Relaxed surfaces of ErRh4B4 (Ccce)

Miller indices refer to the conventional cell with roughly a = 7.5 Å, b = 22.4 Å, c = 7.5 Å. A slab's termination, or an adsorbate's site, needn't be the most stable one. Unless it was free, the lattice is the bulk crystal's, which may come from another functional.

A (131) slab (72 B, 18 Er and 72 Rh atoms), relaxed in r2SCAN:
162
Lattice="10.5645 0 0 2.6494 13.66 0 0 0 28.1886" pbc="T T F"
Er 6.639 2.307 7.807
B 9.186 0.757 7.924
Er 1.327 1.995 7.881
Er 6.549 11.273 7.895
B 6.46 5.012 7.991
B 9.091 9.772 8.042
Rh 1.366 5.047 8.188
Rh 4.039 9.616 8.188
Rh 3.776 0.512 8.314
B 4.681 13.083 8.41
B 8.279 13.294 8.833
B 3.774 2.511 8.908
B 10.146 4.241 8.898
B 4.052 11.585 8.876
B 5.666 8.739 8.996
B 2.813 3.959 9.141
Rh 2.613 13.379 9.143
Rh 7.744 0.068 9.195
Rh 8.014 4.595 9.195
Rh 6.238 6.7 9.178
B 1.452 7.063 9.169
B 2.332 8.622 9.177
Rh 10.662 8.925 9.221
Rh 9.392 2.244 9.279
Rh 5.069 4.247 9.327
Rh 9.131 11.321 9.297
Rh 7.834 8.926 9.366
Rh 5.404 1.523 10.122
Rh 10.397 6.08 10.062
Rh 2.482 10.591 10.064
B 8.113 6.509 10.231
B 11.695 12.327 10.35
B 6.714 3.326 10.426
Rh 0.993 3.589 10.443
Rh 2.709 5.762 10.421
Rh 4.029 8.127 10.429
B 10.929 10.681 10.388
B 0.408 1.383 10.49
B 7.588 1.712 10.46
B 9.306 7.849 10.48
Rh 5.448 10.376 10.465
Rh 6.928 12.707 10.503
Rh 2.661 1.481 10.607
B 4.894 6.087 10.614
B 7.631 10.629 10.644
Rh 9.11 0.55 11.527
Rh 6.784 5.202 11.533
Rh 9.426 9.708 11.573
B 3.73 9.828 11.737
B 1.07 5.347 11.781
Er 4.011 12.783 11.752
B 4.095 0.664 11.863
Er 3.999 3.684 11.92
Er 11.879 8.214 11.91
B 1.065 2.008 12.025
Er 9.177 3.679 12.007
B 3.994 6.639 12.045
Er 6.549 8.206 12.014
Er 9.257 12.785 12.006
B 6.736 11.139 12.075
Rh 6.755 2.209 12.398
Rh 9.138 6.754 12.355
Rh 11.739 11.316 12.366
B 4.929 1.237 13.308
B 10.885 5.776 13.33
B 2.946 10.324 13.256
Rh 2.721 1.503 13.449
Rh 1.099 3.698 13.424
Rh 3.79 8.304 13.442
Rh 5.141 10.619 13.413
B 8.231 1.085 13.505
B 6.734 4.121 13.477
B 7.595 5.675 13.469
Rh 2.5 5.986 13.454
B 9.34 8.612 13.46
B 10.301 10.124 13.531
Rh 6.759 12.82 13.485
B 11.732 13.182 13.481
Rh 5.364 5.868 13.665
Rh 8.035 10.389 13.736
Rh 10.426 1.275 13.76
Rh 2.755 12.13 14.429
Rh 5.146 3.015 14.452
Rh 7.817 7.536 14.524
B 1.449 0.223 14.707
Rh 6.422 0.584 14.703
B 2.88 3.281 14.657
B 3.841 4.792 14.728
Rh 9.391 5.1 14.747
Rh 10.681 7.418 14.734
B 5.586 7.73 14.719
B 6.447 9.284 14.712
Rh 10.46 11.901 14.74
B 4.95 12.32 14.684
Rh 8.04 2.786 14.776
Rh 12.082 9.706 14.764
B 10.235 3.081 14.933
B 2.296 7.628 14.858
B 8.252 12.167 14.88
Rh 1.442 2.088 15.823
Rh 4.043 6.65 15.833
Rh 6.426 11.195 15.791
B 6.445 2.266 16.113
B 9.187 6.766 16.143
Er 3.924 0.619 16.182
Er 6.632 5.199 16.175
Er 4.004 9.726 16.182
B 12.116 11.396 16.164
Er 1.302 5.191 16.278
Er 9.182 9.72 16.269
B 9.086 12.741 16.325
Er 9.17 0.622 16.437
B 12.111 8.057 16.408
B 9.451 3.577 16.452
Rh 3.755 3.697 16.616
Rh 6.397 8.203 16.656
Rh 4.071 12.854 16.662
B 5.55 2.775 17.544
B 8.287 7.318 17.574
Rh 10.52 11.924 17.581
Rh 6.253 0.698 17.686
Rh 7.733 3.029 17.724
B 3.875 5.556 17.708
Rh 12.188 9.815 17.745
B 5.593 11.693 17.728
B 12.773 12.021 17.698
B 1.486 1.077 17.839
B 2.252 2.724 17.801
Rh 9.152 5.277 17.76
Rh 10.472 7.642 17.768
B 6.467 10.079 17.763
B 5.068 6.896 17.957
Rh 10.699 2.814 18.124
Rh 2.783 7.325 18.127
Rh 7.777 11.882 18.066
Rh 5.347 4.479 18.823
Rh 4.05 2.084 18.891
Rh 8.112 9.157 18.862
Rh 3.789 11.161 18.91
Rh 10.568 0.026 19.045
Rh 2.519 4.48 18.968
B 10.849 4.783 19.012
B 11.729 6.342 19.019
Rh 6.943 6.705 19.01
Rh 5.167 8.81 18.994
B 10.368 9.445 19.048
Rh 5.437 13.336 18.994
B 7.515 4.665 19.193
B 9.129 1.82 19.312
B 3.035 9.164 19.291
B 9.407 10.893 19.28
B 4.902 0.11 19.356
B 8.5 0.322 19.778
Rh 9.405 12.893 19.875
Rh 9.142 3.789 20.001
Rh 11.815 8.358 20.001
B 4.09 3.633 20.147
B 6.721 8.392 20.197
Er 6.632 2.132 20.293
Er 11.854 11.409 20.308
B 3.995 12.648 20.264
Er 6.542 11.098 20.382

A (110) slab (48 B, 12 Er and 48 Rh atoms), relaxed in r2SCAN with the first 43 atoms held:
108
Lattice="7.4741 0 0 0 11.7368 0 0 0 29.2721" pbc="T T F"
Rh 6.761 5.345 12.037
B 0.621 11.487 12.047
Rh 2.777 11.295 12.125
B 0.828 3.742 12.162
Rh 3.024 3.601 12.622
Er 1.869 6.498 12.568
Rh 0.96 9.457 12.742
B 3.116 9.257 12.795
Rh 1.001 1.762 12.953
B 3.136 1.473 13.156
B 4.338 8.027 13.152
Rh 6.473 7.738 13.355
B 4.358 0.242 13.513
Rh 6.514 0.042 13.567
Er 5.606 3.002 13.741
Rh 4.451 5.899 13.686
B 6.646 5.758 14.146
Rh 4.697 9.941 14.183
Rh 0.713 4.154 14.272
B 6.853 9.749 14.262
B 2.909 4.544 14.554
Rh 2.736 8.199 14.731
B 0.601 8.552 14.719
Er 1.869 11.212 14.924
B 0.601 2.135 15.129
Rh 2.736 2.488 15.117
B 2.909 6.143 15.294
B 6.853 0.938 15.586
Rh 0.713 6.533 15.576
Rh 4.697 0.746 15.664
B 6.646 4.929 15.702
Er 5.606 7.685 16.107
Rh 4.451 4.788 16.161
B 4.358 10.444 16.335
Rh 6.514 10.645 16.281
Rh 6.473 2.949 16.492
B 4.338 2.66 16.695
B 3.136 9.214 16.692
Rh 1.001 8.925 16.895
Rh 0.96 1.23 17.106
B 3.116 1.43 17.053
Rh 3.024 7.086 17.226
Er 1.869 4.189 17.28
Rh 2.656 5.874 7.822
B 0.693 6.035 7.857
Er 1.655 8.879 8.004
B 0.51 11.332 8.117
Rh 2.496 0.054 8.215
B 3.009 3.866 8.285
B 6.744 10.27 8.414
B 6.656 2.712 8.643
Rh 0.786 4.064 8.626
Rh 4.647 10.159 8.684
Rh 4.527 2.636 9.034
Er 5.692 5.449 8.98
B 4.36 8.098 9.137
Rh 6.444 0.689 9.233
Rh 6.471 8.337 9.236
B 4.377 0.473 9.445
B 3.184 6.899 9.572
Rh 1.015 6.634 9.888
B 3.096 10.934 9.982
Er 1.974 1.815 10.195
Rh 3.083 4.761 10.19
Rh 0.821 10.619 10.151
B 0.875 4.562 10.62
Rh 2.793 8.864 10.61
Rh 6.784 2.951 10.737
B 0.605 8.595 10.745
B 4.585 3.34 10.995
Rh 4.706 7.016 11.197
B 6.844 7.353 11.186
Er 5.574 10.033 11.343
B 6.884 0.888 11.428
Rh 4.742 1.271 11.545
B 4.598 4.943 11.767
B 0.849 6.918 17.697
Rh 2.77 11.134 17.682
Rh 6.756 5.342 17.793
B 0.625 10.926 17.77
B 4.559 5.711 18.089
Rh 4.697 9.382 18.233
Er 5.539 0.657 18.415
B 6.85 9.785 18.35
B 6.859 3.327 18.613
Rh 4.704 3.664 18.602
B 4.597 7.293 18.832
Rh 6.751 7.732 19.015
B 0.731 2.137 19.073
Rh 2.807 1.789 19.287
B 0.875 6.032 19.263
Rh 0.828 0.062 19.668
Er 1.852 9.029 19.734
Rh 3.093 5.844 19.781
B 3.059 11.476 19.836
Rh 1.099 4.031 19.935
B 3.227 3.785 20.285
B 4.253 10.215 20.294
Rh 6.505 2.321 20.441
Rh 6.335 10.032 20.445
B 4.396 2.618 20.637
Er 5.799 5.268 20.72
Rh 4.515 8.07 20.712
B 6.684 0.282 20.981
Rh 4.643 0.497 21.015
Rh 0.887 6.843 21.144
B 6.713 8.104 21.113
B 2.897 7.114 21.406

A (010) slab (24 B, 6 Er and 24 Rh atoms), relaxed in r2SCAN with the first 18 atoms held:
54
Lattice="7.4664 0 0 0 7.4741 0 0 0 25.4379" pbc="T T F"
Er 0 1.869 11.36
Er 3.733 5.606 11.36
Rh 2.863 0.713 12.284
Rh 4.603 3.024 12.284
Rh 0.87 4.451 12.284
Rh 6.596 6.761 12.284
B 4.994 0.828 12.563
B 2.472 2.909 12.563
B 6.205 4.565 12.563
B 1.261 6.646 12.563
B 6.205 0.828 13.844
B 1.261 2.909 13.844
B 4.994 4.565 13.844
B 2.472 6.646 13.844
Rh 0.87 0.713 14.124
Rh 6.596 3.024 14.124
Rh 2.863 4.451 14.124
Rh 4.603 6.761 14.124
Er 3.733 1.869 7.94
Er 0 5.606 7.94
B 6.353 0.588 8.688
Rh 1.04 1.037 8.716
Rh 6.426 2.7 8.716
B 1.114 3.149 8.688
B 4.847 4.325 8.688
Rh 2.693 4.774 8.716
Rh 4.774 6.437 8.716
B 2.62 6.886 8.688
B 2.67 0.593 10.075
B 4.796 3.144 10.075
B 1.063 4.33 10.075
B 6.403 6.881 10.075
Rh 4.883 0.995 10.444
Rh 2.583 2.742 10.444
Rh 6.317 4.732 10.444
Rh 1.15 6.48 10.444
Er 3.733 1.869 15.065
Er 0 5.606 15.065
Rh 6.408 0.949 15.986
Rh 1.058 2.788 15.986
Rh 4.791 4.686 15.986
Rh 2.675 6.525 15.986
B 1.145 0.701 16.265
B 6.322 3.036 16.265
B 2.588 4.438 16.265
B 4.878 6.774 16.265
B 4.623 0.593 17.45
B 2.843 3.144 17.45
B 6.576 4.33 17.45
B 0.89 6.881 17.45
Rh 2.584 1.119 17.689
Rh 4.883 2.618 17.689
Rh 1.149 4.856 17.689
Rh 6.317 6.355 17.689

A (191) slab (120 B, 30 Er and 120 Rh atoms), relaxed in r2SCAN:
270
Lattice="10.5645 0 0 -2.6165 26.2457 0 0 0 27.4224" pbc="T T F"
B 8.929 5.053 8.131
B 6.945 13.792 8.131
B -1.649 22.523 8.197
Rh -1.656 20.296 8.511
Rh 8.997 2.773 8.57
Rh 6.888 11.541 8.565
B 4.187 3.021 8.69
B 1.125 11.749 8.667
B 4.205 20.516 8.72
Rh 6.974 5.592 8.813
Rh 8.886 14.326 8.789
Rh 6.988 23.09 8.883
Rh 2.687 1.724 9.03
Rh 2.623 10.458 9.018
Rh 2.685 19.209 8.99
B 5.072 10.598 9.139
Rh 5.329 1.344 9.201
B 0.247 1.826 9.15
B 5.176 4.388 9.184
Rh -0.014 10.084 9.209
B 0.124 13.103 9.168
Rh 5.335 18.815 9.179
B 0.179 19.468 9.155
B 5.147 21.927 9.224
B 7.632 1.371 9.282
Er 3.924 7.548 9.344
Er 9.309 7.535 9.298
B 8.257 10.15 9.268
Er 1.374 16.316 9.33
Er 6.574 16.268 9.309
B 7.59 18.894 9.303
Er -1.213 25.049 9.267
Rh 0.02 4.807 9.376
Rh 5.286 13.55 9.371
Rh -0.002 22.173 9.431
Er 3.911 25.02 9.361
Rh 2.944 4.511 9.53
Rh 2.35 13.249 9.515
Rh 2.976 22.037 9.526
Rh 9.448 0.299 9.633
Rh 6.434 9.076 9.625
Rh -1.129 17.836 9.577
B 8.47 4.423 9.678
B 7.397 13.187 9.7
B -2.129 21.872 9.741
B 3.837 0.02 9.76
B 1.312 3.104 9.805
B 1.478 8.764 9.779
B 3.979 11.846 9.8
B 3.827 17.525 9.788
B 1.383 20.574 9.86
Rh 6.749 3.325 10.256
B 6.615 7.071 10.311
Rh 9.128 12.067 10.263
B -1.312 15.833 10.275
Rh 6.668 20.805 10.3
B 6.776 24.531 10.393
Rh 1.539 6.702 10.704
Rh 3.741 15.432 10.662
Rh 1.185 24.243 10.691
B 6.698 1.181 10.8
B 9.176 9.921 10.799
B 6.662 18.666 10.829
Rh 0.087 14.231 10.948
Rh 5.222 5.463 11.013
Rh 5.2 23.137 11.004
Rh 1.148 1.157 11.134
Rh 4.167 9.932 11.133
Rh 1.145 18.681 11.104
B -0.35 5.639 11.258
Rh 7.96 5.671 11.309
B 5.661 14.396 11.259
Rh 7.957 14.398 11.314
B -0.419 22.953 11.325
B 2.984 23.147 11.305
B 3.06 5.42 11.433
B 5.632 8.274 11.436
B 2.366 8.616 11.366
B -0.354 17.069 11.41
B 2.923 17.322 11.365
B 0.333 26.103 11.381
Er 3.969 2.738 11.513
Er 9.284 2.654 11.496
Er 6.587 11.386 11.515
Er 1.339 11.504 11.502
B 2.225 14.161 11.456
Er -1.338 20.103 11.546
Er 3.92 20.203 11.492
Rh 7.928 22.894 11.487
B 7.634 25.778 11.456
Rh 5.137 0.052 11.736
Rh 4.112 12.89 11.721
Rh 5.104 17.473 11.73
Rh 1.186 4.158 11.767
Rh 7.854 8.439 11.835
Rh 0.186 8.775 11.755
Rh 8.063 17.208 11.795
Rh 1.42 21.702 11.781
Rh 5.392 25.941 11.831
B 9.456 7.017 12.136
B 6.473 15.748 12.129
B 3.816 24.523 12.129
B 6.602 4.138 12.176
B -1.234 12.903 12.2
B 6.411 21.571 12.221
Rh 3.826 7.342 12.373
Rh 1.406 16.083 12.372
Rh -1.131 24.861 12.407
Rh 6.812 1.957 12.829
Rh 9.096 10.709 12.791
Rh 6.464 19.425 12.867
B 1.367 19.763 12.945
B 1.19 2.257 12.973
B 3.903 5.191 12.971
B 4.116 11.038 12.991
B 1.291 13.951 12.957
B -1.102 22.657 12.975
Rh 2.741 0.838 13.339
Rh 2.538 9.583 13.313
Rh 3.797 22.672 13.35
Rh 10.383 0.534 13.416
Rh 9.467 5.171 13.402
Rh 5.427 9.244 13.426
Rh 6.453 13.943 13.402
Rh 2.764 18.114 13.376
Rh -0.141 18.221 13.375
B 7.623 3.9 13.629
B 8.27 12.663 13.635
Er 3.904 15.359 13.628
B 4.95 0.916 13.689
B 0.316 3.603 13.733
Er 1.338 6.636 13.704
Er 6.625 6.614 13.699
B 7.63 9.463 13.706
B 0.326 9.69 13.691
B 4.955 12.458 13.735
B 8.259 18.306 13.687
B 2.324 21.073 13.732
B 5.584 21.301 13.716
Er 1.311 24.128 13.719
Er 6.589 24.15 13.723
B 8.207 0.618 13.793
Er -1.254 15.404 13.794
B 4.944 18.101 13.787
Rh 5.447 3.984 14.006
Rh 2.79 12.543 14.048
Rh -0.114 12.65 14.046
Rh 6.761 16.821 14.02
Rh 7.787 21.52 13.997
Rh 3.747 25.593 14.02
Rh 2.524 3.68 14.084
Rh 9.417 8.092 14.073
Rh 0.111 21.181 14.109
B 4.076 2.261 14.449
B 3.751 8.107 14.447
B -1.466 19.726 14.431
B 1.282 11.001 14.477
B 1.359 16.813 14.466
B -1.254 25.573 14.451
Rh 9.018 2.561 14.593
Rh 6.749 11.339 14.555
Rh 4.118 20.055 14.631
Rh 3.78 5.903 15.016
Rh 1.243 14.681 15.05
Rh -1.176 23.422 15.049
B 9.228 0.381 15.246
B 6.803 9.193 15.202
B 3.883 17.861 15.223
B 9.398 6.241 15.294
B 6.74 15.016 15.293
B 3.757 23.747 15.286
Rh 7.822 4.822 15.591
Rh 1.229 9.061 15.641
Rh 5.151 13.556 15.628
Rh 5.36 22.325 15.587
Rh 4.08 0.36 15.656
Rh 0.129 4.466 15.687
Rh 8.11 13.291 15.692
Rh -1.463 17.874 15.701
Rh 2.463 21.989 15.667
Er 1.297 1.78 15.909
Er 6.547 1.864 15.926
Rh 5.286 7.869 15.935
Er 9.294 10.561 15.931
Er 3.987 10.661 15.876
Er 1.31 19.26 15.92
Er 6.627 19.378 15.908
B 2.316 4.661 16.042
B 5.58 4.986 15.967
B 3.003 13.695 16.012
B 0.424 16.603 15.966
B 7.582 22.49 15.987
B -0.41 25.343 15.99
B -0.335 7.617 16.117
B 3.068 7.811 16.097
B -0.274 13.442 16.058
Rh 5.257 16.366 16.109
B 0.283 22.148 16.056
Rh 5.254 25.093 16.114
B 7.552 16.368 16.164
B 2.999 25.125 16.164
Rh 4.118 3.361 16.288
Rh 1.504 12.083 16.318
Rh -1.518 20.832 16.289
Rh 8.014 7.626 16.419
Rh 7.992 25.3 16.409
Rh 2.562 16.533 16.475
B 9.132 3.337 16.623
B 6.552 12.097 16.593
B 4.038 20.843 16.624
Rh 1.464 6.521 16.732
Rh 1.11 24.062 16.718
Rh -1.092 15.332 16.76
B 6.438 6.233 17.029
Rh 6.545 9.959 17.122
B 3.961 14.931 17.147
B 6.599 23.693 17.112
Rh 9.082 1.193 17.166
Rh 4.086 18.697 17.159
B 3.954 1.414 17.617
B 1.266 10.19 17.563
B -1.178 13.238 17.635
B -1.329 18.918 17.622
B 1.171 22 17.643
B 7.36 0.095 17.744
B 1.429 4.498 17.662
B 4.778 8.892 17.682
B 5.816 17.577 17.723
Rh 6.383 4.219 17.79
Rh 3.778 12.928 17.846
Rh 6.78 21.688 17.797
Rh 2.322 0.007 17.892
Rh -0.327 8.727 17.896
Rh 0.299 17.515 17.908
Rh 2.651 8.591 17.992
Rh 2.629 25.957 18.046
B 8.199 3.147 18.141
Er 9.303 5.743 18.062
B 5.624 11.87 18.12
Er 1.275 14.448 18.093
Er 6.64 14.496 18.114
Rh 7.928 17.214 18.051
Er -1.275 23.216 18.078
Er 3.905 23.229 18.124
B 0.09 0.131 18.238
Rh -0.064 3.174 18.222
Er 3.862 5.715 18.156
B 8.067 8.837 18.198
Rh 7.879 11.949 18.243
B 4.956 20.614 18.155
Rh 2.663 20.68 18.214
B 5.019 2.692 18.272
B 2.47 11.296 18.267
B 2.525 17.661 18.254
B 8.142 20.166 18.284
Rh 2.579 2.794 18.393
Rh -0.036 11.555 18.433
Rh 0.026 20.306 18.404
Rh 6.226 7.674 18.539
Rh 4.328 16.438 18.633
Rh 6.24 25.172 18.609
B 1.079 1.497 18.733
B 9.009 10.248 18.702
B 1.525 19.015 18.755
Rh 6.834 1.746 18.853
Rh 4.305 10.468 18.911
Rh 6.326 19.223 18.858
B 4.299 8.241 19.225
B 6.269 16.972 19.291
B 4.284 25.71 19.291

A (001) slab (48 B, 12 Er and 48 Rh atoms), relaxed in r2SCAN with the first 39 atoms held:
108
Lattice="7.4664 0 0 3.7332 11.1273 0 0 0 29.3606" pbc="T T F"
Rh 2.592 2.769 12.245
Rh 4.874 8.358 12.245
Rh 6.36 4.594 12.286
Rh 8.573 6.533 12.286
B 2.472 0.64 12.417
B 4.994 10.487 12.417
Rh 4.603 0.92 12.532
Rh 10.33 10.207 12.532
B 4.774 3.107 12.645
B 8.56 4.387 12.625
B 6.373 6.74 12.625
B 2.693 8.02 12.645
B 8.507 3.107 13.846
B 6.426 8.02 13.846
B 4.826 4.387 13.867
B 2.64 6.74 13.867
Rh 0.87 0.92 13.959
Rh 6.596 10.207 13.959
B 6.205 0.64 14.074
B 8.727 10.487 14.074
Rh 6.325 2.769 14.246
Rh 2.627 4.594 14.205
Rh 4.839 6.533 14.205
Rh 8.607 8.358 14.246
Er 3.733 1.844 15.114
Er 7.466 5.564 15.114
Er 3.733 9.283 15.114
Rh 1.141 2.769 15.982
Rh 4.839 4.594 16.023
Rh 2.627 6.533 16.023
Rh 6.325 8.358 15.982
B 1.261 0.64 16.155
B 6.205 10.487 16.155
Rh 6.596 0.92 16.269
Rh 8.336 10.207 16.269
B 6.426 3.107 16.382
B 2.64 4.387 16.362
B 4.826 6.74 16.362
B 8.507 8.02 16.382
Er 3.945 1.904 7.94
Er 3.522 9.223 7.94
Er 7.466 5.564 7.978
B 1.275 0.602 8.513
B 6.192 10.526 8.513
Rh 1.118 2.696 8.649
B 2.612 4.301 8.648
B 4.855 6.826 8.648
Rh 6.348 8.431 8.649
Rh 4.762 4.72 8.726
Rh 2.704 6.407 8.726
B 6.435 3.103 8.79
B 8.498 8.024 8.79
Rh 6.625 0.947 8.866
Rh 8.308 10.18 8.866
B 2.682 3.116 10.056
B 6.374 4.351 10.111
B 8.559 6.776 10.111
B 4.784 8.011 10.056
B 4.953 0.627 10.311
Rh 2.827 0.942 10.251
Rh 4.639 10.185 10.251
B 9.979 10.5 10.311
Rh 4.907 2.759 10.534
Rh 8.611 4.622 10.481
Rh 6.322 6.506 10.481
Rh 10.026 8.368 10.534
Er 7.478 1.855 11.358
Er 3.733 5.564 11.41
Er 7.454 9.273 11.358
B 2.682 3.122 17.626
B 6.368 4.372 17.632
B 8.564 6.755 17.632
B 4.784 8.005 17.626
Rh 2.839 0.928 17.705
Rh 4.628 10.2 17.705
B 4.978 0.64 17.838
B 9.955 10.487 17.838
Rh 8.572 4.612 17.932
Rh 6.361 6.516 17.932
Rh 4.862 2.774 17.959
Rh 10.071 8.353 17.959
Er 7.479 1.829 18.83
Er 7.454 9.298 18.83
Er 3.733 5.564 18.857
B 2.474 0.668 19.847
Rh 2.613 2.79 19.753
Rh 6.441 4.582 19.768
Rh 8.492 6.545 19.768
Rh 4.854 8.337 19.753
B 4.993 10.459 19.847
Rh 4.556 0.919 19.963
Rh 10.376 10.208 19.963
B 4.871 3.008 20.082
B 8.633 4.447 20.091
B 6.3 6.681 20.091
B 10.062 8.119 20.082
B 8.23 3.096 21.158
B 6.703 8.031 21.158
Rh 0.869 0.963 21.266
B 4.608 4.306 21.256
B 2.858 6.821 21.256
Rh 6.597 10.164 21.266
B 6.257 0.583 21.448
B 8.675 10.544 21.448
Rh 2.578 4.82 21.54
Rh 4.888 6.307 21.54
Rh 6.223 2.632 21.582
Rh 8.71 8.495 21.582

A (221) slab (96 B, 24 Er and 96 Rh atoms), relaxed in r2SCAN:
216
Lattice="11.7368 0 0 2.3749 16.5395 0 0 0 28.5683" pbc="T T F"
Rh 6.444 2.785 7.832
Rh 4.744 4.797 8.137
Er 7.755 5.464 8.298
Rh 6.791 8.522 8.333
B 10.575 9.007 8.276
Rh 2.93 6.77 8.388
B 8.937 8.313 8.446
B 8.329 2.688 8.574
Rh 12.697 8.686 8.639
Rh 10.492 6.875 8.74
Er 3.964 9.494 8.726
Rh 7.358 12.653 8.662
B 5.036 6.812 8.819
B 4.482 2.765 8.871
B 6.558 10.599 8.922
Rh 11.198 10.885 8.891
Rh 3.253 12.376 8.924
B 5.378 11.918 9.115
Rh 3.885 16.487 9.147
B 12.593 6.64 9.183
B 9.44 12.344 9.173
B 13.265 10.751 9.259
Er 12.082 13.553 9.296
B 7.128 14.649 9.288
Rh 11.626 16.363 9.331
Rh 10.004 3.808 9.362
Rh 8.639 10.211 9.352
B 3.092 14.484 9.465
B 5.85 15.998 9.531
B 5.834 3.743 9.555
Er 6.388 0.801 9.73
B 1.38 2.023 9.749
Rh 9.164 14.438 9.705
B 13.664 15.806 9.75
B 9.182 1.904 9.872
B 12.026 3.313 9.946
Rh 5.149 13.993 9.854
B 6.12 7.611 9.97
Rh 3.455 1.523 10.096
B 2.163 7.576 10.09
Er 2.854 4.597 10.179
B 9.655 5.692 10.305
Rh 8.251 7.525 10.336
Rh 11.132 1.313 10.429
B 2.548 11.499 10.549
Rh 7.683 3.392 10.588
Rh 5.991 5.564 10.599
B 10.264 11.576 10.575
Rh 11.783 5.326 10.655
Rh 4.183 7.521 10.903
Er 11.128 8.53 10.882
Rh 6.405 9.549 10.906
B 10.67 15.534 10.913
Rh 2.356 9.456 11.147
B 8.037 5.464 11.157
Rh 4.645 11.528 11.188
Er 7.599 12.315 11.317
Rh 6.986 15.525 11.332
Rh 12.31 11.492 11.385
Rh 2.812 13.477 11.425
B 8.46 9.48 11.46
Rh 5.172 2.992 11.56
B 9.113 15.194 11.703
Rh 12.715 15.407 11.726
Rh 8.735 1.071 11.819
Rh 1.104 2.834 11.909
B 4.388 9.426 11.858
Rh 10.498 13.442 11.871
Er 4.043 16.297 11.88
B 4.901 13.522 11.995
B 4.327 0.986 12.145
Rh 1.673 6.878 12.116
B 3.156 2.27 12.242
B 7.146 2.518 12.42
Er 9.959 3.644 12.425
B 12.589 13.328 12.434
B 10.809 0.865 12.536
B 4.903 4.984 12.453
Rh 9.376 6.44 12.509
Rh 9.974 10.634 12.521
B 3.672 6.276 12.647
B 0.948 4.864 12.661
B 5.598 10.368 12.782
Rh 6.335 0.529 12.916
B 11.476 6.119 12.886
Er 6.433 7.537 12.939
B 9.134 8.663 12.949
Rh 6.992 4.705 12.959
B 1.43 8.816 13.048
B 6.082 14.394 12.979
B 12.014 10.177 13.121
Rh 2.98 4.242 13.164
B 2.089 14.302 13.313
Rh 8.214 14.279 13.416
Rh 3.46 8.263 13.507
Er 2.89 11.444 13.525
B 9.536 12.505 13.545
B 0.253 1.739 13.561
Rh 7.597 10.101 13.637
Rh 11.158 8.157 13.692
Rh 5.889 12.292 13.695
B 7.996 1.829 13.784
Rh 11.627 12.155 14.037
Rh 4.142 14.29 14.005
Rh 6.362 16.232 14.028
Er 11.089 15.279 14.063
Rh 14.062 16.218 14.248
Rh 2.287 1.713 14.32
B 8.416 5.716 14.295
B 7.933 12.216 14.273
Rh 9.987 1.7 14.54
Er 5.26 2.653 14.505
Rh 4.722 5.777 14.531
Rh 12.207 3.641 14.563
B 8.353 16.102 14.784
Rh 10.46 5.639 14.873
Rh 8.752 7.831 14.931
Rh 5.191 9.775 14.876
B 6.813 5.426 15.023
Er 1.723 6.488 15.044
B 4.359 16.193 15.007
Rh 12.889 9.669 15.061
Rh 8.135 3.652 15.152
B 2.523 3.63 15.256
B 4.335 7.755 15.447
Rh 13.369 13.689 15.405
B 3.183 9.115 15.521
B 10.267 3.538 15.589
B 7.215 9.269 15.62
Er 9.916 10.395 15.63
Rh 9.357 13.226 15.609
Rh 7.639 0.863 15.652
B 4.873 11.813 15.683
B 10.751 7.564 15.786
B 12.677 11.655 15.922
B 3.664 13.067 15.907
B 3.165 0.527 16.033
Rh 6.375 7.298 16.048
B 3.76 4.604 16.134
Rh 6.973 11.492 16.059
B 11.446 12.948 16.115
Er 6.39 14.287 16.143
B 9.203 15.414 16.148
B 13.193 15.661 16.326
B 9.647 0.406 16.423
Rh 2.939 11.053 16.452
B 11.448 4.409 16.573
Rh 5.239 0.321 16.749
Er 0.569 1.634 16.688
Rh 5.851 4.489 16.697
B 11.961 8.506 16.71
Rh 3.508 15.097 16.659
Rh 3.634 2.524 16.842
B 7.236 2.738 16.865
Rh 11.177 14.939 17.008
Rh 1.801 4.455 17.143
B 7.889 8.452 17.109
Rh 9.363 2.407 17.236
Rh 4.039 6.44 17.183
Er 8.75 5.616 17.251
Rh 11.704 6.404 17.38
Rh 2.256 8.476 17.421
B 8.312 12.468 17.412
B 5.679 2.398 17.655
Rh 9.944 8.383 17.662
Er 5.221 9.402 17.686
Rh 12.166 10.41 17.666
Rh 4.566 12.605 17.914
B 2.064 6.433 18.019
B 6.085 6.355 17.993
Rh 10.358 12.367 17.969
Rh 8.666 14.539 17.98
Rh 2.842 0.079 18.139
Rh 8.098 10.407 18.232
B 6.694 12.24 18.264
Er 13.495 13.335 18.389
B 2.449 10.355 18.478
Rh 12.894 16.408 18.472
B 10.229 10.321 18.598
B 4.323 14.619 18.623
Rh 11.2 3.939 18.714
B 7.167 16.028 18.696
Er 7.586 0.591 18.838
B 2.685 2.126 18.818
B 3.232 15.909 18.819
Rh 7.185 3.494 18.863
B 10.499 1.933 19.037
B 10.515 14.189 19.013
B 1.52 3.447 19.103
Rh 4.723 1.568 19.238
Rh 7.71 7.721 19.216
Rh 6.345 14.123 19.206
B 9.221 3.283 19.28
Er 4.267 4.379 19.272
B 3.084 7.18 19.31
Rh 0.728 1.445 19.421
B 6.909 5.588 19.395
B 3.756 11.292 19.385
B 10.971 6.013 19.453
Rh 1.359 5.555 19.644
B 9.791 7.332 19.646
Rh 5.151 7.047 19.677
B 11.313 11.12 19.749
B 11.867 15.167 19.697
Er 12.385 8.438 19.842
Rh 5.857 11.057 19.829
Rh 8.991 5.278 19.906
Rh 3.652 9.246 19.929
B 8.02 15.244 19.994
B 7.412 9.618 20.122
Rh 9.558 9.41 20.236
Rh 1.682 11.162 20.181
B 5.774 8.925 20.292
Er 8.594 12.467 20.271
Rh 11.605 13.134 20.431
Rh 9.905 15.147 20.736
